Relaxed crystal structures

MgHgO2 (P63/mmc), relaxed in HSE06:
{"group": "P6_3/mmc", "cell": {"a": 3.218, "c": 11.983}, "sites": [["Hg", "2c", "1/3", "2/3", 0.25], ["Mg", "2a", 0, 0, 0], ["O", "4f", "1/3", "2/3", 0.0862]]}

CaZnO2 (P4/mmm), relaxed in HSE06:
{"group": "P4/mmm", "cell": {"a": 3.955, "c": 3.16}, "sites": [["Zn", "1a", 0, 0, 0], ["Ca", "1d", 0.5, 0.5, 0.5], ["O", "2f", 0, 0.5, 0]]}
